Relaxed structures from a DFT study of these cases:
- Mo(C6H6)2 adsorbed on a full inhibitor layer of butanethiol (bound by BuSH → C4H9S* + ½ H2; 5.6 per nm²) on bare TiN(100)
- the reaction [C4H9S]* + Mo(C6H6)2 → [C4H9S]Mo(C6H6)* + C6H6 at a full inhibitor layer of butanethiol (bound by BuSH → C4H9S* + ½ H2; 5.6 per nm²) on bare TiN(100)
- the reaction Mo(C6H6)2 → C12H11Mo* + H* (by C-H scission, on the surface's metal atoms) at a full inhibitor layer of butanethiol (bound by BuSH → C4H9S* + ½ H2; 5.6 per nm²) on bare TiN(100)
- Mo(C6H6)2 adsorbed on a full inhibitor layer of butanethiol (bound by BuSH → C4H9S* + ½ H2; 5.6 per nm²), less one molecule per cell, on bare TiN(100)
- the reaction [C4H9S]* + Mo(C6H6)2 → [C4H9S]Mo(C6H6)* + C6H6 at a full inhibitor layer of butanethiol (bound by BuSH → C4H9S* + ½ H2; 5.6 per nm²), less one molecule per cell, on bare TiN(100)
- the reaction Mo(C6H6)2 → C12H11Mo* + H* (by C-H scission, on the surface's metal atoms) at a full inhibitor layer of butanethiol (bound by BuSH → C4H9S* + ½ H2; 5.6 per nm²), less one molecule per cell, on bare TiN(100)

They can include metastable forms and reference structures, such as a clean host or a free molecule. Learned potentials proposed many of the starting structures, and made any amorphous part.

A slab (C48H93MoN80S9Ti80), relaxed in r2SCAN+rVV10 with the first 80 atoms held:
311
Lattice="13.3585 0 0 0 13.3585 0 0 0 32.5" pbc="T T F"
N 0 0 6
N 6.679 0 6
Ti 4.676 0.668 6
Ti 11.355 0.668 6
N 2.672 1.336 6
N 9.351 1.336 6
Ti 0.668 2.004 6
Ti 7.347 2.004 6
N 5.343 2.672 6
N 12.023 2.672 6
Ti 3.34 3.34 6
Ti 10.019 3.34 6
N 1.336 4.008 6
N 8.015 4.008 6
Ti 6.011 4.676 6
Ti 12.691 4.676 6
N 4.008 5.343 6
N 10.687 5.343 6
Ti 2.004 6.011 6
Ti 8.683 6.011 6
N 0 6.679 6
N 6.679 6.679 6
Ti 4.676 7.347 6
Ti 11.355 7.347 6
N 2.672 8.015 6
N 9.351 8.015 6
Ti 0.668 8.683 6
Ti 7.347 8.683 6
N 5.343 9.351 6
N 12.023 9.351 6
Ti 3.34 10.019 6
Ti 10.019 10.019 6
N 1.336 10.687 6
N 8.015 10.687 6
Ti 6.011 11.355 6
Ti 12.691 11.355 6
N 4.008 12.023 6
N 10.687 12.023 6
Ti 2.004 12.691 6
Ti 8.683 12.691 6
Ti 0 0 8.112
Ti 6.679 0 8.112
N 4.676 0.668 8.112
N 11.355 0.668 8.112
Ti 2.672 1.336 8.112
Ti 9.351 1.336 8.112
N 0.668 2.004 8.112
N 7.347 2.004 8.112
Ti 5.343 2.672 8.112
Ti 12.023 2.672 8.112
N 3.34 3.34 8.112
N 10.019 3.34 8.112
Ti 1.336 4.008 8.112
Ti 8.015 4.008 8.112
N 6.011 4.676 8.112
N 12.691 4.676 8.112
Ti 4.008 5.343 8.112
Ti 10.687 5.343 8.112
N 2.004 6.011 8.112
N 8.683 6.011 8.112
Ti 0 6.679 8.112
Ti 6.679 6.679 8.112
N 4.676 7.347 8.112
N 11.355 7.347 8.112
Ti 2.672 8.015 8.112
Ti 9.351 8.015 8.112
N 0.668 8.683 8.112
N 7.347 8.683 8.112
Ti 5.343 9.351 8.112
Ti 12.023 9.351 8.112
N 3.34 10.019 8.112
N 10.019 10.019 8.112
Ti 1.336 10.687 8.112
Ti 8.015 10.687 8.112
N 6.011 11.355 8.112
N 12.691 11.355 8.112
Ti 4.008 12.023 8.112
Ti 10.687 12.023 8.112
N 2.004 12.691 8.112
N 8.683 12.691 8.112
Ti 4.695 0.655 10.213
Ti 11.373 0.672 10.217
N 2.678 1.336 10.234
Ti 0.652 1.996 10.207
Ti 7.362 2.022 10.24
Ti 10.022 3.321 10.246
Ti 5.997 4.661 10.244
Ti 12.7 4.686 10.221
N 10.681 5.347 10.239
Ti 1.982 6.004 10.238
Ti 8.664 6.025 10.209
Ti 4.682 7.335 10.239
Ti 11.338 7.372 10.22
Ti 0.678 8.689 10.224
Ti 7.329 8.679 10.236
Ti 3.332 10.001 10.231
Ti 10.024 10.033 10.22
Ti 12.677 11.345 10.23
Ti 6.027 11.357 10.222
Ti 2.019 12.666 10.203
Ti 8.674 12.699 10.243
N 6.685 0.012 10.268
N 9.361 1.331 10.278
N 5.342 2.666 10.274
N 12.026 2.68 10.259
Ti 3.34 3.361 10.256
N 1.329 4.001 10.273
N 8.016 4.015 10.276
N 3.994 5.346 10.28
N 6.672 6.669 10.273
N 13.344 6.692 10.264
N 2.673 7.999 10.273
N 9.337 8.032 10.261
N 5.336 9.352 10.269
N 12.025 9.351 10.264
N 1.331 10.685 10.264
N 8.019 10.684 10.268
N 4.019 12.005 10.257
N 10.683 12.036 10.268
N 0.012 13.341 10.26
N 11.443 0.693 12.247
Ti 2.691 1.334 12.212
N 0.713 1.935 12.239
Ti 10.678 5.348 12.221
N 8.725 6.056 12.238
N 2.078 12.699 12.226
N 4.624 0.621 12.253
N 7.42 2.038 12.296
N 5.943 4.641 12.312
N 12.651 4.743 12.288
N 1.909 5.981 12.295
N 11.277 7.341 12.278
N 4.724 7.371 12.277
N 0.717 8.709 12.267
N 7.278 8.654 12.296
N 3.275 9.981 12.293
N 10.075 10.058 12.254
N 12.631 11.33 12.297
N 6.071 11.384 12.26
N 8.619 12.667 12.296
Ti 6.669 0.039 12.367
Ti 9.389 1.336 12.387
Ti 5.348 2.662 12.386
Ti 12.061 2.666 12.37
N 3.325 3.327 12.443
N 10.037 3.347 12.422
Ti 1.276 4 12.362
Ti 8.023 4.025 12.389
Ti 3.973 5.334 12.398
Ti 6.693 6.646 12.377
Ti 13.324 6.722 12.365
Ti 2.684 7.98 12.369
Ti 9.327 8.061 12.365
Ti 12.033 9.337 12.372
Ti 5.335 9.368 12.378
Ti 1.332 10.708 12.369
Ti 8.024 10.681 12.373
Ti 4.032 11.979 12.355
Ti 10.681 12.054 12.375
Ti 0.034 13.317 12.363
S 10.282 0.123 14.494
S 6.083 1.464 14.539
S 13.316 2.989 14.526
S 7.688 5.423 14.544
S 3.585 6.686 14.538
S 12.911 8.147 14.55
S 8.924 9.5 14.514
S 4.917 10.786 14.526
S 0.963 12.168 14.498
H 3.996 0.283 14.79
H 12.03 4.97 14.925
H 1.381 5.884 15.115
H 2.731 9.955 15.136
H 10.399 3.183 15.242
H 5.548 4.571 15.242
H 10.696 7.417 15.215
H 6.741 8.711 15.186
H 12.119 11.468 15.185
H 8.059 12.8 15.19
H 3.459 2.687 15.269
C 4.625 0.886 15.457
C 12.308 4.107 15.542
C 2.326 5.993 15.659
C 11.65 7.567 15.733
C 7.698 8.861 15.697
C 3.679 10.096 15.668
C 13.083 11.584 15.692
C 9.027 12.923 15.685
C 6.499 4.755 15.752
H 2.661 4.994 15.951
H 8.052 7.878 16.017
H 4.035 9.104 15.957
H 0.039 10.59 16.017
H 9.339 11.939 16.043
C 3.814 2.02 16.066
C 11.072 3.395 16.079
H 6.883 3.787 16.085
H 11.982 6.599 16.108
H 4.983 0.202 16.232
H 1.96 0.947 16.179
H 8.548 1.516 16.437
H 12.941 4.475 16.354
H 12.637 0.163 16.508
H 11.374 2.419 16.472
H 1.797 7.868 16.54
H 11.069 9.472 16.545
H 7.12 10.753 16.537
H 5.905 6.652 16.563
H 3.045 11.934 16.585
H 4.464 2.631 16.703
C 8.95 0.571 16.822
H 1.526 3.355 16.794
H 10.119 5.188 16.819
C 2.618 1.499 16.858
C 6.302 5.699 16.927
C 2.153 6.89 16.877
C 11.488 8.526 16.903
C 7.538 9.802 16.883
C 3.477 10.977 16.894
C 12.961 12.538 16.871
H 9.967 0.787 17.169
C 10.324 4.169 17.164
H 9.345 3.7 17.305
H 3.134 7.052 17.338
H 12.48 8.752 17.314
H 8.527 10.025 17.301
H 4.453 11.196 17.347
H 0.59 12.68 17.325
H 7.274 5.911 17.391
C 1.836 2.614 17.531
H 4.384 4.918 17.504
H 0.198 6.23 17.472
H 1.596 10.113 17.467
H 10.999 11.898 17.465
H 2.961 0.78 17.612
H 9.616 7.725 17.603
H 5.661 9.001 17.561
H 7.081 13.319 17.715
C 1.192 6.329 17.919
C 2.574 10.307 17.924
C 11.988 12.016 17.921
C 8.127 0.105 18.015
H 0.927 2.24 18.011
C 5.356 5.116 17.972
C 10.612 7.943 18.006
C 6.653 9.216 17.977
H 1.505 5.316 18.199
H 2.986 9.324 18.177
H 12.299 11.013 18.232
H 2.442 3.117 18.292
H 5.746 4.144 18.296
H 11.029 6.98 18.322
H 7.062 8.251 18.296
H 8.489 12.482 18.344
H 12.038 4.671 18.423
C 11.059 4.189 18.5
H 11.674 0.591 18.858
H 7.803 2.07 18.873
H 4.659 2.304 18.858
H 11.225 3.169 18.861
H 4.809 7.008 18.886
H 0.753 8.204 18.921
H 10.086 9.836 18.937
H 6.129 11.115 18.893
H 2.036 12.128 18.987
C 11.893 12.916 19.144
H 4.419 13.192 19.084
C 8.215 1.099 19.164
C 5.165 6.019 19.184
C 1.095 7.196 19.168
C 10.492 8.86 19.217
C 6.519 10.136 19.183
C 2.393 11.116 19.2
H 10.489 4.722 19.264
H 9.258 1.258 19.453
H 6.108 6.162 19.721
H 2.069 7.291 19.657
H 11.47 9.033 19.673
H 7.49 10.304 19.658
H 3.337 11.211 19.742
H 12.834 12.92 19.699
C 4.946 1.819 19.782
H 11.108 12.587 19.829
C 4.808 0.416 19.91
H 1.106 1.065 19.916
H 4.436 5.602 19.884
H 0.394 6.774 19.892
H 5.847 9.713 19.935
H 1.673 10.642 19.871
H 7.668 0.76 20.044
H 9.838 8.432 19.98
H 1.62 3.441 20.478
H 5.54 3.66 20.77
C 1.467 1.318 20.905
C 5.443 2.585 20.865
C 5.153 13.137 21.126
C 1.764 2.667 21.222
H 5.028 12.066 21.23
Mo 3.631 1.413 21.593
H 1.453 12.627 21.62
C 1.666 0.3 21.871
C 5.792 1.947 22.081
C 5.642 0.544 22.214
C 2.271 2.997 22.503
H 2.519 4.026 22.737
H 6.151 2.535 22.917
H 5.886 0.058 23.151
C 2.171 0.631 23.153
C 2.476 1.98 23.469
H 2.341 13.211 23.886
H 2.88 2.231 24.442

A slab (C36H81N80S9Ti80), relaxed in r2SCAN+rVV10 with the first 80 atoms held:
286
Lattice="13.3585 0 0 0 13.3585 0 0 0 27.5" pbc="T T F"
N 0 0 6
N 6.679 0 6
Ti 4.676 0.668 6
Ti 11.355 0.668 6
N 2.672 1.336 6
N 9.351 1.336 6
Ti 0.668 2.004 6
Ti 7.347 2.004 6
N 5.343 2.672 6
N 12.023 2.672 6
Ti 3.34 3.34 6
Ti 10.019 3.34 6
N 1.336 4.008 6
N 8.015 4.008 6
Ti 6.011 4.676 6
Ti 12.691 4.676 6
N 4.008 5.343 6
N 10.687 5.343 6
Ti 2.004 6.011 6
Ti 8.683 6.011 6
N 0 6.679 6
N 6.679 6.679 6
Ti 4.676 7.347 6
Ti 11.355 7.347 6
N 2.672 8.015 6
N 9.351 8.015 6
Ti 0.668 8.683 6
Ti 7.347 8.683 6
N 5.343 9.351 6
N 12.023 9.351 6
Ti 3.34 10.019 6
Ti 10.019 10.019 6
N 1.336 10.687 6
N 8.015 10.687 6
Ti 6.011 11.355 6
Ti 12.691 11.355 6
N 4.008 12.023 6
N 10.687 12.023 6
Ti 2.004 12.691 6
Ti 8.683 12.691 6
Ti 0 0 8.112
Ti 6.679 0 8.112
N 4.676 0.668 8.112
N 11.355 0.668 8.112
Ti 2.672 1.336 8.112
Ti 9.351 1.336 8.112
N 0.668 2.004 8.112
N 7.347 2.004 8.112
Ti 5.343 2.672 8.112
Ti 12.023 2.672 8.112
N 3.34 3.34 8.112
N 10.019 3.34 8.112
Ti 1.336 4.008 8.112
Ti 8.015 4.008 8.112
N 6.011 4.676 8.112
N 12.691 4.676 8.112
Ti 4.008 5.343 8.112
Ti 10.687 5.343 8.112
N 2.004 6.011 8.112
N 8.683 6.011 8.112
Ti 0 6.679 8.112
Ti 6.679 6.679 8.112
N 4.676 7.347 8.112
N 11.355 7.347 8.112
Ti 2.672 8.015 8.112
Ti 9.351 8.015 8.112
N 0.668 8.683 8.112
N 7.347 8.683 8.112
Ti 5.343 9.351 8.112
Ti 12.023 9.351 8.112
N 3.34 10.019 8.112
N 10.019 10.019 8.112
Ti 1.336 10.687 8.112
Ti 8.015 10.687 8.112
N 6.011 11.355 8.112
N 12.691 11.355 8.112
Ti 4.008 12.023 8.112
Ti 10.687 12.023 8.112
N 2.004 12.691 8.112
N 8.683 12.691 8.112
Ti 4.688 0.653 10.213
Ti 11.375 0.677 10.227
N 2.669 1.338 10.238
Ti 0.632 1.996 10.22
Ti 7.357 2.024 10.24
Ti 10.036 3.313 10.248
Ti 3.353 3.354 10.247
N 1.335 4.003 10.249
Ti 5.998 4.663 10.237
Ti 12.689 4.676 10.221
N 10.682 5.343 10.24
Ti 1.988 6.02 10.224
Ti 8.67 6.018 10.212
Ti 4.687 7.337 10.236
Ti 11.344 7.365 10.219
Ti 0.677 8.691 10.223
Ti 7.33 8.676 10.232
Ti 3.33 10.001 10.233
Ti 10.026 10.031 10.219
Ti 6.024 11.355 10.22
Ti 12.677 11.354 10.238
Ti 2.012 12.673 10.209
Ti 8.675 12.697 10.245
N 6.682 0.011 10.267
N 9.357 1.329 10.276
N 5.344 2.664 10.27
N 12.023 2.679 10.254
N 8.02 4.012 10.277
N 3.997 5.346 10.273
N 6.676 6.667 10.272
N 13.346 6.688 10.261
N 2.676 8.004 10.27
N 9.34 8.027 10.259
N 5.336 9.352 10.267
N 12.027 9.351 10.266
N 1.33 10.689 10.268
N 8.019 10.681 10.268
N 4.014 12.005 10.258
N 10.683 12.036 10.271
N 0.011 13.347 10.272
N 4.614 0.617 12.239
N 11.429 0.686 12.242
Ti 2.68 1.337 12.219
Ti 10.686 5.343 12.224
N 8.731 6.051 12.245
N 10.076 10.056 12.248
N 2.075 12.699 12.236
N 0.695 1.988 12.341
N 7.413 2.035 12.303
Ti 1.315 4.013 12.252
N 5.942 4.64 12.301
N 12.682 4.718 12.318
N 1.919 5.989 12.276
N 11.282 7.333 12.269
N 4.728 7.372 12.277
N 7.28 8.65 12.291
N 0.721 8.713 12.264
N 3.276 9.982 12.294
N 12.63 11.328 12.306
N 6.067 11.382 12.251
N 8.607 12.657 12.286
Ti 6.659 0.034 12.366
Ti 9.37 1.328 12.382
Ti 5.338 2.662 12.382
N 3.329 3.334 12.428
N 10.027 3.343 12.405
Ti 8.021 4.023 12.392
Ti 3.988 5.341 12.388
Ti 6.697 6.644 12.376
Ti 13.338 6.714 12.368
Ti 2.684 7.98 12.368
Ti 9.332 8.049 12.364
Ti 12.033 9.327 12.364
Ti 5.338 9.362 12.379
Ti 1.324 10.71 12.37
Ti 8.027 10.673 12.367
Ti 4.027 11.974 12.354
Ti 10.683 12.05 12.385
Ti 0.037 13.33 12.394
Ti 12.066 2.669 12.476
S 10.191 0.097 14.49
S 6.013 1.444 14.522
S 7.664 5.383 14.539
S 3.582 6.652 14.532
S 12.926 8.038 14.524
S 8.967 9.427 14.502
S 4.98 10.745 14.519
S 0.918 12.21 14.527
H 3.922 0.25 14.728
S 12.518 2.725 14.818
H 10.749 7.1 15.01
H 8.038 12.497 15.033
H 1.392 5.791 15.087
H 10.155 2.799 15.212
H 10.833 4.423 15.213
H 5.514 4.53 15.207
H 6.8 8.618 15.19
H 12.192 11.171 15.165
H 3.236 2.548 15.311
H 2.846 9.895 15.296
C 4.549 0.838 15.411
C 10.996 3.399 15.57
C 2.334 5.911 15.634
C 11.684 7.22 15.574
C 8.932 12.779 15.603
C 6.465 4.692 15.725
C 7.769 8.744 15.686
C 3.836 10.03 15.745
C 12.889 11.863 15.651
H 12.068 6.221 15.805
H 12.372 12.818 15.766
H 2.689 4.915 15.914
H 6.842 3.713 16.031
H 8.124 7.747 15.957
H 4.219 9.035 15.989
H 9.346 11.86 16.026
C 3.731 1.933 16.077
H 4.912 0.13 16.16
H 8.213 1.338 16.207
H 2.037 0.669 16.475
H 1.761 7.762 16.548
H 4.396 2.607 16.627
H 5.884 6.568 16.591
H 10.975 8.965 16.586
H 7.174 10.581 16.617
C 8.576 0.424 16.687
H 3.179 11.806 16.758
C 6.28 5.604 16.927
C 2.133 6.781 16.867
C 11.435 8.008 16.851
C 7.642 9.637 16.911
H 0.282 10.296 16.923
C 2.691 1.35 17.031
H 1.288 2.997 16.992
C 3.76 10.907 16.989
C 13.311 11.338 17.011
H 6.709 12.788 17.034
C 11.032 3.377 17.089
H 9.414 4.78 17.249
H 9.476 0.693 17.252
H 8.917 3.11 17.334
H 3.104 6.956 17.345
H 12.396 8.238 17.325
H 8.643 9.885 17.285
H 4.768 11.246 17.256
H 11.283 2.365 17.429
H 7.257 5.802 17.384
H 0.193 6.027 17.409
H 9.587 7.041 17.368
H 0.809 11.914 17.379
H 11.834 4.032 17.454
H 4.357 4.853 17.536
H 5.84 8.729 17.647
C 7.502 13.253 17.631
C 1.859 2.418 17.722
C 9.689 3.809 17.67
H 11.31 10.866 17.657
H 3.213 0.741 17.78
C 10.555 7.25 17.836
H 6.441 1.759 17.88
C 1.172 6.17 17.879
H 2.162 9.801 17.917
C 5.349 5.005 17.977
H 11.011 6.275 18.038
C 6.837 8.98 18.026
C 12.167 11.448 18.017
H 11.831 12.492 18.052
H 1.521 5.171 18.158
C 3.149 10.187 18.187
H 2.498 3.104 18.285
H 5.714 4.011 18.26
H 7.305 8.028 18.296
H 7.92 12.455 18.252
H 1.143 1.978 18.421
H 3.759 9.309 18.431
C 6.904 0.988 18.504
H 0.707 8.042 18.875
H 4.845 6.868 18.974
H 9.915 8.981 18.98
H 6.239 10.811 19.024
H 7.67 1.474 19.114
C 1.027 7.028 19.129
C 10.348 7.992 19.149
H 6.138 0.596 19.177
C 9.689 3.875 19.19
C 5.231 5.875 19.221
H 2.413 11.962 19.189
C 6.713 9.856 19.263
H 12.925 9.957 19.397
C 12.562 10.988 19.412
C 3.035 11.09 19.406
H 9.93 2.901 19.625
H 8.714 4.18 19.578
H 10.432 4.588 19.557
H 6.207 6.014 19.695
H 1.981 7.114 19.657
H 11.297 8.135 19.67
H 7.697 10.075 19.688
H 4.017 11.456 19.717
H 0.295 6.609 19.824
H 9.678 7.444 19.814
H 0.005 11.611 19.815
H 4.56 5.43 19.959
H 6.116 9.371 20.039
H 11.72 11.032 20.106
H 2.59 10.565 20.254

A slab (C48H93MoN80S9Ti80), relaxed in r2SCAN+rVV10 with the first 80 atoms held:
311
Lattice="13.3585 0 0 0 13.3585 0 0 0 32.5" pbc="T T F"
N 0 0 6
N 6.679 0 6
Ti 4.676 0.668 6
Ti 11.355 0.668 6
N 2.672 1.336 6
N 9.351 1.336 6
Ti 0.668 2.004 6
Ti 7.347 2.004 6
N 5.343 2.672 6
N 12.023 2.672 6
Ti 3.34 3.34 6
Ti 10.019 3.34 6
N 1.336 4.008 6
N 8.015 4.008 6
Ti 6.011 4.676 6
Ti 12.691 4.676 6
N 4.008 5.343 6
N 10.687 5.343 6
Ti 2.004 6.011 6
Ti 8.683 6.011 6
N 0 6.679 6
N 6.679 6.679 6
Ti 4.676 7.347 6
Ti 11.355 7.347 6
N 2.672 8.015 6
N 9.351 8.015 6
Ti 0.668 8.683 6
Ti 7.347 8.683 6
N 5.343 9.351 6
N 12.023 9.351 6
Ti 3.34 10.019 6
Ti 10.019 10.019 6
N 1.336 10.687 6
N 8.015 10.687 6
Ti 6.011 11.355 6
Ti 12.691 11.355 6
N 4.008 12.023 6
N 10.687 12.023 6
Ti 2.004 12.691 6
Ti 8.683 12.691 6
Ti 0 0 8.112
Ti 6.679 0 8.112
N 4.676 0.668 8.112
N 11.355 0.668 8.112
Ti 2.672 1.336 8.112
Ti 9.351 1.336 8.112
N 0.668 2.004 8.112
N 7.347 2.004 8.112
Ti 5.343 2.672 8.112
Ti 12.023 2.672 8.112
N 3.34 3.34 8.112
N 10.019 3.34 8.112
Ti 1.336 4.008 8.112
Ti 8.015 4.008 8.112
N 6.011 4.676 8.112
N 12.691 4.676 8.112
Ti 4.008 5.343 8.112
Ti 10.687 5.343 8.112
N 2.004 6.011 8.112
N 8.683 6.011 8.112
Ti 0 6.679 8.112
Ti 6.679 6.679 8.112
N 4.676 7.347 8.112
N 11.355 7.347 8.112
Ti 2.672 8.015 8.112
Ti 9.351 8.015 8.112
N 0.668 8.683 8.112
N 7.347 8.683 8.112
Ti 5.343 9.351 8.112
Ti 12.023 9.351 8.112
N 3.34 10.019 8.112
N 10.019 10.019 8.112
Ti 1.336 10.687 8.112
Ti 8.015 10.687 8.112
N 6.011 11.355 8.112
N 12.691 11.355 8.112
Ti 4.008 12.023 8.112
Ti 10.687 12.023 8.112
N 2.004 12.691 8.112
N 8.683 12.691 8.112
Ti 4.686 0.655 10.221
Ti 11.376 0.66 10.228
N 2.67 1.335 10.249
Ti 7.35 2.018 10.205
Ti 3.327 3.357 10.247
Ti 5.996 4.661 10.233
Ti 12.72 4.667 10.238
N 10.686 5.342 10.239
Ti 1.983 6.006 10.224
Ti 8.667 6.025 10.197
Ti 4.681 7.35 10.216
Ti 11.346 7.36 10.207
N 9.34 8.028 10.248
Ti 0.689 8.691 10.225
Ti 7.328 8.682 10.232
Ti 3.334 10.013 10.225
Ti 10.028 10.031 10.212
Ti 12.678 11.349 10.231
Ti 6.022 11.355 10.207
Ti 2.006 12.671 10.218
Ti 8.675 12.685 10.233
N 6.684 0.006 10.26
N 9.357 1.325 10.265
Ti 0.645 2.015 10.259
N 5.338 2.667 10.268
N 12.022 2.672 10.264
Ti 10.028 3.317 10.254
N 1.337 4.001 10.26
N 8.014 4.014 10.262
N 4 5.352 10.275
N 6.674 6.669 10.258
N 13.349 6.69 10.261
N 2.676 8.009 10.266
N 12.029 9.344 10.26
N 5.337 9.358 10.269
N 1.332 10.686 10.268
N 8.019 10.678 10.264
N 4.015 12.012 10.263
N 10.682 12.025 10.256
N 0.01 13.352 10.285
Ti 2.752 1.299 12.224
N 7.398 2.027 12.224
Ti 10.676 5.366 12.22
N 8.729 6.054 12.229
N 11.273 7.327 12.248
N 4.732 7.371 12.23
N 10.067 10.042 12.246
N 6.072 11.382 12.219
N 4.645 0.628 12.31
N 11.381 0.656 12.262
Ti 9.347 1.28 12.313
N 5.941 4.645 12.288
Ti 4.008 5.378 12.346
N 1.958 6.019 12.316
Ti 9.327 8.043 12.347
N 7.271 8.648 12.282
N 0.725 8.71 12.281
Ti 12.033 9.333 12.345
N 3.299 9.999 12.311
N 12.63 11.304 12.304
N 2.068 12.699 12.259
N 8.633 12.666 12.316
Ti 6.657 0.031 12.36
Ti 5.364 2.665 12.372
Ti 11.904 2.718 12.395
N 3.356 3.329 12.371
N 9.987 3.353 12.403
Ti 8.021 4.023 12.359
Ti 1.374 4.111 12.439
N 12.684 4.712 12.354
Ti 6.697 6.65 12.361
Ti 13.328 6.72 12.358
Ti 2.687 8.002 12.398
Ti 5.333 9.373 12.379
Ti 1.356 10.689 12.383
Ti 8.031 10.675 12.36
Ti 4.037 11.983 12.376
Ti 10.659 12.026 12.433
Ti 13.329 13.222 12.37
N 0.675 1.949 12.477
H 0.728 2.144 13.504
S 6.416 1.6 14.533
S 7.585 5.436 14.482
S 12.823 7.977 14.513
S 8.925 9.371 14.48
S 5.099 10.971 14.536
C 1.493 3.986 14.613
S 3.72 7.188 14.581
S 0.952 11.998 14.562
S 10.482 13.064 14.655
H 13.159 5.275 14.848
H 3.202 2.627 14.865
S 11.835 2.712 14.87
H 10.554 7.239 14.923
H 9.441 2.739 15.08
H 5.335 4.771 15.06
H 6.727 8.638 15.182
H 12.495 10.542 15.228
C 2.466 3.238 15.38
C 0.598 4.772 15.375
C 11.495 7.191 15.482
C 6.289 4.828 15.598
H 11.746 6.139 15.625
C 7.718 8.676 15.649
H 3.068 10.255 15.625
H 1.625 6.954 15.727
H 8.547 12.071 15.701
H 4.703 0.47 15.846
C 10.262 2.766 15.802
H 8.024 7.647 15.837
C 13.132 11.259 15.751
H 6.568 3.811 15.877
C 4.107 10.372 15.94
C 5.459 1.235 16.047
H 10.033 4.87 16.036
C 2.665 6.821 16.024
C 9.595 12.189 15.99
H 10.021 11.186 16.05
H 12.482 12.056 16.102
Mo 0.483 2.671 16.19
H 2.827 5.766 16.219
H 4.501 9.378 16.154
H 4.953 2.162 16.326
H 10.221 1.842 16.374
H 12.453 0.4 16.515
H 5.736 6.675 16.531
H 1.635 0.081 16.584
H 10.997 8.903 16.65
H 0.896 9.638 16.551
C 10.172 4 16.682
H 7.242 10.459 16.748
C 2.577 3.391 16.788
C 0.526 4.728 16.797
C 6.181 5.72 16.821
C 11.363 7.886 16.825
H 6.908 13.228 16.793
C 7.699 9.481 16.94
C 0.505 10.595 16.91
H 3.667 12.195 16.996
C 6.428 0.791 17.139
H 2.65 8.657 17.124
C 13.082 0.921 17.225
H 7.228 1.537 17.219
H 8.128 3.572 17.213
H 11.124 4.135 17.207
H 7.189 5.942 17.179
H 8.729 9.675 17.249
H 1.367 11.21 17.179
C 4.23 11.27 17.17
H 9.168 0.478 17.305
C 1.139 0.686 17.336
H 3.313 2.815 17.333
H 13.114 5.269 17.332
C 2.937 7.622 17.288
H 12.36 7.981 17.263
H 5.279 11.56 17.283
C 9.734 12.902 17.329
H 9.455 7.059 17.377
C 1.566 4.043 17.511
H 4.008 7.624 17.514
H 10.781 13.166 17.494
C 9.031 3.952 17.7
H 4.336 5.014 17.672
C 10.453 7.173 17.814
H 5.945 8.554 17.759
C 5.395 5.057 17.94
H 11.949 10.292 17.871
H 5.73 4.019 18.015
H 8.801 4.977 18
H 10.828 6.159 17.981
C 6.969 8.775 18.075
H 11.463 1.967 18.21
H 1.111 7 18.238
C 12.998 10.377 18.165
C 12.508 1.701 18.272
H 7.44 7.805 18.256
H 2.711 10.276 18.31
C 3.746 10.584 18.449
H 8.222 11.78 18.37
H 4.914 13.312 18.407
C 5.817 0.548 18.52
C 2.175 7.068 18.492
H 9.839 11.136 18.538
C 9.265 12.069 18.514
H 2.843 0.66 18.64
C 1.798 0.935 18.557
H 1.563 4.003 18.592
H 13.257 9.411 18.61
H 4.311 9.659 18.576
H 9.468 2.086 18.744
H 2.508 6.044 18.673
H 4.708 2.391 18.89
H 12.807 12.427 18.875
C 9.323 3.145 18.956
H 10.014 8.922 19.024
H 6.513 13.282 19.091
C 10.365 7.895 19.151
H 6.509 10.557 19.225
C 13.129 11.45 19.235
C 5.489 1.781 19.348
C 5.562 5.726 19.297
H 5.229 6.766 19.276
C 6.945 9.567 19.374
C 13.191 1.956 19.455
H 6.365 2.418 19.487
H 10.224 3.514 19.456
C 1.159 1.534 19.624
H 6.612 5.725 19.606
H 11.344 7.944 19.634
H 0.806 11.553 19.569
H 8.499 3.22 19.67
H 1.892 8.864 19.697
C 3.825 11.382 19.744
H 3.199 12.276 19.711
H 9.677 7.392 19.835
C 2.331 7.869 19.779
H 7.952 9.708 19.771
C 9.42 12.787 19.847
H 8.773 0.308 19.902
H 3.383 7.994 20.049
H 4.843 11.694 19.983
H 10.45 13.123 19.996
H 4.985 5.21 20.069
H 6.353 9.058 20.138
H 12.519 11.2 20.107
H 5.13 1.49 20.339
H 12.68 2.481 20.255
H 1.68 1.701 20.559
H 1.837 7.359 20.61
H 3.467 10.77 20.576
H 9.157 12.133 20.682
